Relaxed point defects in AgPN2 (I-42d)

Each is one defect in a periodic cell, named by the atoms that it adds and removes. Nearby atoms may have rearranged, and its site needn't be the most stable one. Unless it was free, the lattice is the bulk crystal's, which may come from another functional.

Pd in place of one Ag atom (Ag15N32P16Pd, charge +3), loosely relaxed in r2SCAN:
64
Lattice="-9.7366 0 0 0 -9.7366 0 -4.8683 -4.8683 7.4468" pbc="T T T"
Ag -7.369 -2.38 0.067
P -0.079 -0.062 0.054
N -4.376 -3.632 0.823
N -10.262 -6.157 0.896
N -5.432 -6.093 0.892
N -0.672 -1.362 0.851
N -5.518 -1.195 0.892
N -4.28 -8.525 0.97
N -9.085 -3.698 0.95
N -9.297 -8.755 1.269
Ag -7.25 -4.916 1.823
Ag -2.438 -4.941 1.765
P -9.735 -2.475 1.822
P -4.995 -2.452 1.771
Ag -2.581 -9.784 1.881
Ag -7.225 -9.642 1.881
P -9.725 -7.288 1.936
P -4.868 -7.287 1.869
N -6.188 -3.006 2.731
N -3.674 -1.981 2.69
N -8.647 -11.515 2.838
N -6.051 -7.84 2.836
N -8.485 -6.706 2.799
N -3.629 -6.641 2.761
N -10.893 -3.108 2.839
N -10.956 -7.849 2.918
Pd -9.966 -9.656 3.244
P -2.65 -3.018 3.323
P -7.351 -12.124 3.722
Ag -4.837 -9.784 3.71
Ag -4.963 -4.862 3.694
P -7.276 -7.279 3.77
P -2.477 -7.214 3.767
Ag -9.673 -4.931 3.77
N -6.684 -10.905 4.577
N -7.847 -8.475 4.71
N -3.144 -8.397 4.692
N -11.615 -6.045 4.715
N -6.719 -6.016 4.666
N -12.802 -3.63 4.721
N -7.902 -3.58 4.692
N -10.903 -10.303 4.966
Ag -9.857 -12.241 5.492
Ag -4.917 -12.168 5.584
P -7.252 -9.718 5.566
P -12.243 -9.529 5.605
Ag -9.702 -7.251 5.586
Ag -4.962 -7.235 5.626
P -7.318 -4.811 5.603
P -12.204 -4.867 5.667
N -10.717 -9.272 6.22
N -10.993 -13.963 6.549
N -13.276 -10.316 6.538
N -6.003 -9.185 6.5
N -8.547 -5.408 6.512
N -6.096 -13.989 6.57
N -8.389 -10.358 6.555
N -13.411 -5.41 6.599
P -9.751 -14.567 7.443
Ag -12.186 -12.172 7.42
Ag -7.319 -12.206 7.436
P -14.567 -9.764 7.445
P -9.625 -9.821 7.415
Ag -7.367 -7.333 7.398

Pd in place of one Ag atom (Ag15N32P16Pd, charge +2, atomic moments summing to 0.7 μB), loosely relaxed in r2SCAN:
64
Lattice="-9.7366 0 0 0 -9.7366 0 -4.8683 -4.8683 7.4468" pbc="T T T"
P -9.697 -4.871 0.024
Ag -2.487 -2.482 0.011
Ag -7.38 -2.376 0.081
P -0.079 -0.058 0.056
N -4.463 -3.591 0.74
N -10.257 -6.158 0.887
N -5.437 -6.088 0.892
N -0.656 -1.348 0.872
N -5.522 -1.173 0.907
N -4.29 -8.517 0.96
N -9.107 -3.686 0.998
N -9.291 -8.731 1.248
Ag -2.435 -5.045 1.681
Ag -7.254 -4.907 1.84
P -4.985 -2.446 1.763
Ag -2.587 -9.832 1.896
Ag -7.228 -9.643 1.888
P -9.735 -7.29 1.933
P -4.881 -7.293 1.869
P -9.731 -2.44 1.891
N -6.172 -3.006 2.737
N -3.661 -2.022 2.663
N -8.562 -11.467 2.818
N -6.073 -7.847 2.826
N -8.507 -6.706 2.817
N -3.661 -6.669 2.78
N -10.98 -7.85 2.897
N -10.804 -2.895 3.033
P -2.647 -3.198 3.189
Pd -9.961 -9.636 3.255
P -7.322 -12.117 3.728
Ag -4.795 -9.841 3.7
Ag -9.721 -4.904 3.73
Ag -4.958 -4.857 3.709
P -7.286 -7.284 3.772
P -2.492 -7.219 3.763
N -6.656 -10.91 4.611
N -7.845 -8.48 4.72
N -3.156 -8.4 4.695
N -11.626 -6.064 4.721
N -6.727 -6.021 4.664
N -12.792 -3.629 4.716
N -7.888 -3.575 4.687
N -10.903 -10.291 4.975
Ag -9.905 -12.261 5.439
Ag -4.848 -12.173 5.532
P -7.24 -9.716 5.578
P -12.252 -9.526 5.608
Ag -9.71 -7.238 5.588
Ag -4.964 -7.223 5.637
P -12.22 -4.854 5.646
P -7.323 -4.813 5.601
N -10.711 -9.289 6.188
N -10.998 -13.972 6.544
N -5.997 -9.169 6.511
N -8.551 -5.41 6.511
N -6.101 -13.997 6.569
N -8.379 -10.358 6.566
N -13.265 -10.285 6.576
N -13.413 -5.412 6.604
P -9.759 -14.566 7.44
Ag -12.185 -12.175 7.409
Ag -7.334 -12.236 7.41
P -9.633 -9.817 7.405

Pd in place of one Ag atom (Ag31N64P32Pd, charge +1), relaxed in r2SCAN:
128
Lattice="0 -9.7366 -7.4468 -9.7366 0 -7.4468 9.7366 0 -7.4468" pbc="T T T"
N -1.122 -7.963 -19.459
Pd 0.003 -9.736 -18.978
P -2.412 -7.32 -18.583
Ag 0.003 -4.864 -18.609
N 1.789 -8.554 -17.755
N -3.011 -8.529 -17.682
N -1.831 -6.091 -17.674
Ag 0.025 -7.312 -16.748
P -2.43 -4.867 -16.746
P 2.434 -4.877 -16.748
N -6.069 -9.156 -15.839
N -1.207 -9.151 -15.828
N 3.625 -9.135 -15.844
N -3.648 -5.457 -15.824
N 1.221 -5.452 -15.808
N -1.212 -4.274 -15.814
P 4.846 -9.734 -14.912
Ag -2.418 -7.302 -14.89
Ag 2.438 -7.299 -14.879
Ag 7.297 -7.301 -14.893
P 0.005 -4.866 -14.882
P 4.868 -4.87 -14.883
N -9.137 -8.532 -13.953
N -4.267 -8.524 -13.975
N 0.586 -8.52 -13.959
N 5.449 -8.525 -13.975
N -5.451 -6.092 -13.971
N -4.288 -3.646 -13.971
N 0.594 -3.625 -13.951
N -0.579 -6.075 -13.949
N 4.297 -6.085 -13.942
N -0.601 -1.202 -13.949
Ag -7.258 -9.728 -13.072
Ag 2.431 -9.733 -13.023
P -9.697 -7.295 -13.035
P -4.858 -7.306 -13.043
P 0.005 -7.302 -13.027
P 4.888 -7.308 -13.027
Ag -2.454 -4.884 -13.039
Ag 2.438 -4.879 -13.015
Ag 7.296 -4.857 -13.015
P -0.041 -2.442 -13.033
P 4.848 -2.43 -13.028
N -6.073 -7.893 -12.101
N -1.212 -7.885 -12.095
N 3.68 -7.886 -12.081
N -8.487 -6.698 -12.13
N -3.648 -6.716 -12.107
N 1.228 -6.718 -12.101
N 6.155 -6.748 -12.126
N -6.089 -3.022 -12.106
N -1.251 -3.04 -12.128
N 3.582 -2.991 -12.125
N -3.665 -1.845 -12.103
N 1.123 -1.774 -12.013
Ag -4.864 -9.731 -11.169
P -7.296 -7.307 -11.184
P -2.432 -7.297 -11.171
P 2.444 -7.303 -11.168
Ag -4.869 -4.87 -11.164
Ag -0.003 -4.875 -11.163
Ag 4.868 -4.87 -11.163
P -7.306 -2.442 -11.171
P -2.443 -2.431 -11.183
P 7.292 -2.436 -11.168
Ag -4.873 -0.009 -11.169
P 2.413 -2.418 -11.135
N -1.792 -1.186 -10.306
N -3.02 -8.513 -10.24
N 1.854 -8.52 -10.238
N -6.724 -6.113 -10.222
N -1.853 -6.074 -10.241
N 3.021 -6.077 -10.24
N -7.885 -3.664 -10.24
N 6.714 -3.661 -10.24
N -3.015 -3.627 -10.223
N 1.83 -3.646 -10.228
N -6.719 -1.225 -10.24
N 3.011 -1.209 -10.235
P -2.444 -9.735 -9.316
Ag -4.86 -7.294 -9.307
Ag -0.002 -7.301 -9.315
Ag 4.876 -7.299 -9.313
P -2.435 -4.862 -9.302
P 2.429 -4.87 -9.3
Ag -4.88 -2.443 -9.307
Ag -0.028 -2.424 -9.303
Ag 4.859 -2.439 -9.312
P -7.294 -0.003 -9.315
P -2.404 -0.004 -9.316
P 2.402 0.001 -9.316
N -1.221 -9.152 -8.377
N 1.212 -5.463 -8.367
N -3.651 -5.447 -8.371
N -6.086 -4.292 -8.372
N -1.221 -4.286 -8.364
N 3.648 -4.282 -8.378
N -8.516 -0.587 -8.375
N -3.626 -0.603 -8.396
N 1.207 -0.589 -8.38
N 6.068 -0.583 -8.392
Ag 2.455 -7.303 -7.47
Ag 7.281 -2.435 -7.469
P -4.847 -0.004 -7.465
P -0.006 -4.871 -7.437
P 4.868 -4.87 -7.449
Ag -7.298 -2.438 -7.447
Ag -2.439 -2.441 -7.433
Ag 2.417 -2.438 -7.444
P -0.001 -0.001 -7.442
N -0.595 -6.111 -6.504
N -4.298 -3.653 -6.496
N 0.577 -3.662 -6.503
N -5.451 -1.213 -6.528
N -0.588 -1.218 -6.512
N 4.265 -1.214 -6.529
Ag 2.451 -4.852 -5.593
P -0.006 -2.436 -5.58
P 4.856 -2.432 -5.596
Ag -2.434 -0.005 -5.577
Ag 7.258 -0.009 -5.623
N -1.228 -3.02 -4.653
N -3.679 -1.853 -4.636
N 1.212 -1.854 -4.649
Ag -0.001 -0.002 -3.725
N -1.855 -1.218 -2.791
Ag -0.002 -2.436 -1.867
P 0 0 -0.018

Pd in place of one Ag atom (Ag31N64P32Pd, charge -1), loosely relaxed in r2SCAN:
128
Lattice="0 -9.7366 -7.4468 -9.7366 0 -7.4468 9.7366 0 -7.4468" pbc="T T T"
P 0.013 -7.321 -20.475
Ag 2.377 -9.709 -20.445
N -1.204 -7.88 -19.545
Ag -4.851 -9.734 -18.625
P -2.422 -7.31 -18.623
Ag 0.007 -4.884 -18.617
N -3.015 -8.522 -17.687
N -1.85 -6.083 -17.691
N 1.885 -8.477 -17.65
P 2.422 -9.723 -16.763
Ag -0.009 -7.371 -16.812
Ag 4.861 -7.305 -16.749
N -1.231 -9.159 -15.8
N 3.658 -9.156 -15.823
N -6.083 -9.146 -15.834
N -3.652 -5.453 -15.831
N 1.218 -5.453 -15.832
N -1.218 -4.288 -15.83
P -4.872 -9.734 -14.896
Ag -7.293 -7.301 -14.896
Ag -2.43 -7.304 -14.905
Ag 2.429 -7.3 -14.906
Ag 7.32 -7.315 -14.885
P 0.004 -4.867 -14.899
Ag 2.417 -2.421 -14.883
N -9.161 -8.489 -14.039
N -4.289 -8.515 -13.966
N 0.584 -8.518 -13.958
N 5.465 -8.528 -13.96
N -5.452 -6.084 -13.969
N -0.586 -6.089 -13.973
N 4.286 -6.087 -13.966
N -4.287 -3.651 -13.97
N 0.576 -3.657 -13.956
N -0.577 -1.247 -14.042
Ag -2.438 -9.735 -13.042
Ag 2.437 -9.735 -13.042
P -4.866 -7.298 -13.033
P -0.001 -7.299 -13.037
P 4.877 -7.305 -13.039
Ag -2.43 -4.866 -13.035
Ag 2.427 -4.857 -13.041
P -0.014 -2.413 -13.028
Ag -2.381 -0.022 -13.004
N -6.068 -7.878 -12.092
N -1.214 -7.886 -12.101
N 3.654 -7.885 -12.111
N -8.498 -6.713 -12.117
N -3.641 -6.713 -12.113
N 1.218 -6.712 -12.108
N 6.09 -6.721 -12.106
N -6.095 -3.022 -12.112
N -1.238 -3.024 -12.115
N 3.651 -3.015 -12.103
N -3.668 -1.858 -12.095
N 1.209 -1.858 -12.104
Pd -0.006 -0.019 -11.329
P -7.292 -7.297 -11.164
P -2.434 -7.304 -11.175
P 2.437 -7.298 -11.182
Ag -4.868 -4.868 -11.171
Ag -0.006 -4.853 -11.171
Ag 4.869 -4.869 -11.183
P -2.445 -2.438 -11.165
P 2.424 -2.426 -11.177
Ag 4.852 -0.004 -11.178
N -3.03 -8.524 -10.255
N 1.856 -8.516 -10.256
N -6.709 -6.055 -10.254
N -3.029 -3.678 -10.251
N -6.708 -1.211 -10.256
N -1.849 -6.096 -10.235
N 3.02 -6.082 -10.248
N 1.85 -3.652 -10.244
N 6.716 -3.653 -10.248
N -7.889 -3.638 -10.234
N -1.887 -1.255 -10.205
N 3.013 -1.212 -10.242
Ag 0.009 -2.365 -9.364
P 2.442 -9.731 -9.323
Ag 0.005 -7.297 -9.315
Ag 4.875 -7.305 -9.322
P -7.304 -4.859 -9.308
P -2.433 -4.875 -9.307
P 2.432 -4.865 -9.315
P 7.305 -4.87 -9.314
Ag -4.864 -2.428 -9.302
Ag 4.859 -2.43 -9.322
Ag 9.73 -2.437 -9.313
P -2.423 -0.011 -9.316
N -1.222 -9.154 -8.412
N -3.649 -5.46 -8.373
N 1.219 -5.448 -8.382
N -6.086 -4.275 -8.373
N -1.217 -4.282 -8.386
N 3.653 -4.283 -8.385
N -8.514 -0.58 -8.41
N -3.657 -0.579 -8.374
N 1.232 -0.576 -8.351
N 6.085 -0.589 -8.386
P -0.003 -4.868 -7.451
P 4.868 -4.868 -7.453
Ag -2.428 -2.435 -7.459
Ag 2.429 -2.433 -7.459
P 4.872 -0.002 -7.451
P -4.868 -4.868 -7.45
Ag 7.291 -2.437 -7.45
P 0 0.001 -7.446
N -0.578 -6.079 -6.508
N -4.286 -3.648 -6.52
N 0.585 -3.647 -6.525
N -5.466 -1.208 -6.513
N -0.584 -1.218 -6.511
N 4.288 -1.22 -6.52
Ag -2.429 -4.876 -5.594
Ag 2.428 -4.868 -5.589
P -4.876 -2.43 -5.592
P 0.001 -2.436 -5.59
P 4.865 -2.437 -5.587
N -1.217 -3.024 -4.66
N -3.652 -1.851 -4.665
N 1.215 -1.849 -4.656
P -2.437 -2.438 -3.735
P 2.434 -2.431 -3.728
Ag 0 0 -3.731
N -1.856 -1.219 -2.81
P -2.442 -0.004 -1.877
P 0 0.001 -0.032

Pd in place of one Ag atom (Ag31N64P32Pd, atomic moments summing to 0.9 μB), relaxed in r2SCAN:
128
Lattice="0 -9.7366 -7.4468 -9.7366 0 -7.4468 9.7366 0 -7.4468" pbc="T T T"
N -1.176 -7.914 -19.498
Pd 0.003 -9.735 -18.736
P -2.423 -7.304 -18.604
Ag 0.001 -4.873 -18.609
N -3.017 -8.515 -17.681
N 1.827 -8.54 -17.724
N -1.845 -6.08 -17.681
P -2.417 -9.735 -16.764
Ag 0.012 -7.321 -16.757
P 2.434 -4.873 -16.753
P -2.431 -4.864 -16.749
N -6.075 -9.154 -15.835
N -1.218 -9.152 -15.815
N 3.64 -9.142 -15.837
N -3.648 -5.452 -15.822
N 1.219 -5.453 -15.818
N -1.214 -4.277 -15.817
P 4.858 -9.733 -14.905
Ag -7.291 -7.308 -14.899
Ag -2.423 -7.299 -14.893
Ag 2.434 -7.302 -14.892
Ag 7.305 -7.305 -14.892
P 0.005 -4.862 -14.886
Ag 2.432 -2.432 -14.892
N -9.152 -8.514 -13.981
N -4.276 -8.521 -13.972
N 0.585 -8.518 -13.958
N 5.454 -8.522 -13.97
N -5.451 -6.089 -13.967
N -0.58 -6.078 -13.956
N 4.289 -6.086 -13.959
N -4.286 -3.648 -13.967
N 0.594 -3.641 -13.951
N -0.586 -1.222 -13.98
Ag 2.434 -9.734 -13.029
Ag 7.306 -9.732 -13.04
P -9.725 -7.308 -13.028
P -4.863 -7.305 -13.038
P 0.004 -7.299 -13.029
P 4.878 -7.304 -13.033
Ag -2.44 -4.87 -13.034
Ag 2.437 -4.871 -13.026
Ag 7.298 -4.863 -13.026
P -0.012 -2.427 -13.028
P 4.859 -2.432 -13.034
N -6.075 -7.89 -12.102
N -1.213 -7.884 -12.097
N 3.664 -7.885 -12.096
N -8.504 -6.71 -12.116
N -3.647 -6.715 -12.107
N 1.224 -6.716 -12.101
N 6.113 -6.727 -12.116
N -6.089 -3.021 -12.107
N -1.232 -3.026 -12.117
N 3.624 -3.009 -12.115
N -3.661 -1.846 -12.104
N 1.178 -1.822 -12.052
P -7.3 -7.308 -11.179
P -2.433 -7.298 -11.172
P 2.441 -7.302 -11.171
Ag -4.868 -4.869 -11.168
Ag -0.001 -4.864 -11.163
Ag 4.868 -4.869 -11.172
P -2.437 -2.428 -11.179
P 2.424 -2.432 -11.158
P 7.296 -2.434 -11.171
Ag -4.863 -0.001 -11.172
Ag 4.863 0 -11.172
N -1.828 -1.197 -10.278
N -3.022 -8.515 -10.244
N 1.854 -8.521 -10.244
N -6.721 -6.099 -10.231
N -1.851 -6.079 -10.241
N 3.021 -6.085 -10.237
N -7.886 -3.658 -10.241
N 1.845 -3.656 -10.234
N 6.715 -3.651 -10.238
N -3.016 -3.638 -10.233
N -6.715 -1.221 -10.243
N 3.017 -1.221 -10.233
P -2.44 -9.735 -9.315
Ag -4.866 -7.298 -9.309
Ag 0 -7.3 -9.313
Ag 4.873 -7.299 -9.311
P -2.434 -4.863 -9.307
P 2.431 -4.872 -9.302
Ag -4.872 -2.437 -9.309
Ag -0.012 -2.413 -9.311
Ag 4.863 -2.437 -9.31
P 2.418 -0.001 -9.316
N -1.22 -9.153 -8.386
N -3.651 -5.45 -8.377
N 1.215 -5.459 -8.369
N -6.085 -4.286 -8.378
N -1.218 -4.284 -8.372
N 3.649 -4.285 -8.375
N -8.517 -0.584 -8.385
N -3.64 -0.594 -8.39
N 1.219 -0.584 -8.367
N 6.076 -0.582 -8.388
Ag 7.292 -2.428 -7.453
P -4.858 -0.003 -7.458
P -4.868 -4.868 -7.446
P -0.005 -4.873 -7.44
P 4.868 -4.868 -7.447
Ag -2.433 -2.435 -7.445
Ag 2.424 -2.439 -7.446
P 0 0 -7.443
N -0.594 -6.093 -6.503
N -4.29 -3.651 -6.512
N 0.58 -3.657 -6.509
N -5.454 -1.214 -6.523
N -0.585 -1.217 -6.511
N 4.275 -1.215 -6.525
Ag 2.438 -4.864 -5.586
P -0.004 -2.437 -5.582
P 4.863 -2.431 -5.591
Ag -7.306 -0.002 -5.595
Ag -2.435 -0.001 -5.583
N -1.223 -3.02 -4.653
N -3.663 -1.851 -4.65
N 1.214 -1.853 -4.651
P 2.433 -2.438 -3.725
Ag 0 -0.001 -3.724
N -1.855 -1.215 -2.797
Ag -0.001 -2.434 -1.866
P 2.44 -0.002 -1.868
P 0 0 -0.011
